Relaxed structures: R-3m PtCoO2(0001) on R-3m Ba3V2O8(0001)

4 cells of PtCoO2(0001) on 1 of Ba3V2O8(0001), with [11-20] along [1-210]; the film is strained by +2.1% and +2.1% in the plane and −0.6% along its normal. The learned potential PET-MAD placed the film on the substrate, for up to three pairs of terminations. DFT then relaxed up to 6 Å on each side of the interface, with the rest of the substrate held and the rest of the film rigid, and the same atoms of each slab alone.

The strained slab of R-3m PtCoO2(0001) alone (8 Co, 16 O and 8 Pt atoms), relaxed in r2SCAN+rVV10:
32
Lattice="5.7508 0 0 -2.8754 4.9803 0 0 0 23.04" pbc="T T F"
Pt 1.464 0.868 6.684
Pt 4.34 0.868 6.684
Pt 0.027 3.359 6.684
Pt 2.902 3.359 6.684
O 1.468 0.866 8.706
O 4.343 0.866 8.705
O 0.03 3.356 8.706
O 2.906 3.356 8.705
Co 0.03 0.035 9.646
Co 2.906 0.036 9.645
Co -1.408 2.526 9.646
Co 1.468 2.526 9.645
O 0.03 1.696 10.593
O 2.905 1.695 10.593
O -1.407 4.186 10.593
O 1.468 4.186 10.593
Pt 0.03 1.696 12.593
Pt 2.905 1.696 12.593
Pt -1.408 4.186 12.593
Pt 1.467 4.186 12.593
O 0.028 1.696 14.564
O 2.904 1.696 14.564
O -1.41 4.186 14.564
O 1.466 4.186 14.564
Co 1.466 0.868 15.537
Co 4.342 0.868 15.537
Co 0.029 3.358 15.537
Co 2.904 3.358 15.537
O 0.03 0.039 16.383
O 2.905 0.039 16.383
O -1.408 2.529 16.383
O 1.467 2.529 16.383

The interface (9 Ba, 8 Co, 40 O, 8 Pt and 6 V atoms), relaxed in r2SCAN+rVV10:
71
Lattice="5.7508 0 0 -2.8754 4.9803 0 0 0 44.8" pbc="T T F"
Ba -2.87 4.979 6.562
O 2.853 0.064 7.01
O 4.268 2.442 7.02
O 1.503 2.477 7.024
V 2.876 1.658 7.611
O 2.874 4.974 9.028
Ba 0.001 3.327 9.101
O 2.877 1.642 9.323
V 0 0 10.738
O 0 1.615 11.305
O -1.476 4.173 11.305
O 1.476 4.173 11.305
Ba 2.875 1.66 11.879
Ba 0 3.32 13.511
O 1.399 0.808 14.085
O 4.352 0.808 14.085
O 2.875 3.365 14.085
V 0 0 14.668
O 0 3.32 16.113
Ba 2.875 1.66 16.243
O 0 0 16.372
V 0 3.32 17.817
O -1.399 2.512 18.4
O 1.399 2.512 18.4
O 0 4.936 18.4
Ba 0 0 18.975
Ba 2.875 1.66 20.606
O 0 1.705 21.18
O -1.399 4.128 21.18
O 1.399 4.128 21.18
V 0 3.32 21.761
O 2.894 1.663 23.168
Ba 2.867 4.978 23.385
O 0.006 3.322 23.463
V 2.878 1.66 24.887
O 1.452 0.922 25.442
O 4.225 0.796 25.46
O 2.946 3.26 25.454
Ba 0.001 3.318 26.102
O 0 1.667 28.468
O 2.875 1.655 28.495
O -1.427 4.14 28.468
O 1.427 4.139 28.468
Co 2.875 4.975 29.342
Co 1.441 2.483 29.367
Co 4.31 2.483 29.367
Co 0 4.979 29.367
O 1.431 0.821 30.325
O 4.319 0.821 30.325
O 0 3.315 30.331
O 2.875 3.323 30.325
Pt 1.435 0.824 32.303
Pt 4.315 0.824 32.303
Pt -0.001 3.315 32.306
Pt 2.874 3.318 32.303
O 1.436 0.825 34.305
O 4.312 0.825 34.305
O -0.001 3.316 34.305
O 2.874 3.316 34.305
Co -0.001 1.655 35.245
Co 2.874 1.655 35.245
Co -1.439 4.145 35.245
Co 1.436 4.145 35.245
O 1.436 2.485 36.162
O 4.312 2.485 36.162
O -0.001 4.975 36.162
O 2.874 4.975 36.162
Pt 2.86 0.005 38.234
Pt 5.735 0.005 38.234
Pt 1.422 2.495 38.234
Pt 4.297 2.495 38.234

The strained slab of R-3m PtCoO2(0001) alone (8 Co, 16 O and 8 Pt atoms), relaxed in r2SCAN+rVV10:
32
Lattice="5.7508 0 0 -2.8754 4.9803 0 0 0 23.04" pbc="T T F"
O 0.001 1.657 6.64
O 2.876 1.657 6.641
O -1.437 4.147 6.64
O 1.438 4.147 6.64
Co 1.439 2.487 7.501
Co 4.314 2.487 7.501
Co 0.001 4.977 7.501
Co 2.876 4.977 7.501
O 1.438 0.827 8.476
O 4.314 0.827 8.476
O 0 3.317 8.476
O 2.876 3.317 8.476
Pt 1.438 0.827 10.453
Pt 4.313 0.827 10.453
Pt 0 3.317 10.453
Pt 2.875 3.317 10.453
O 1.437 0.826 12.453
O 4.313 0.826 12.453
O 0 3.316 12.453
O 2.875 3.316 12.453
Co 0 1.656 13.393
Co 2.875 1.656 13.393
Co -1.438 4.146 13.393
Co 1.437 4.146 13.393
O 1.437 2.486 14.31
O 4.312 2.486 14.31
O -0.001 4.976 14.31
O 2.875 4.976 14.31
Pt 2.86 0.006 16.383
Pt 5.736 0.006 16.383
Pt 1.423 2.496 16.383
Pt 4.298 2.496 16.383
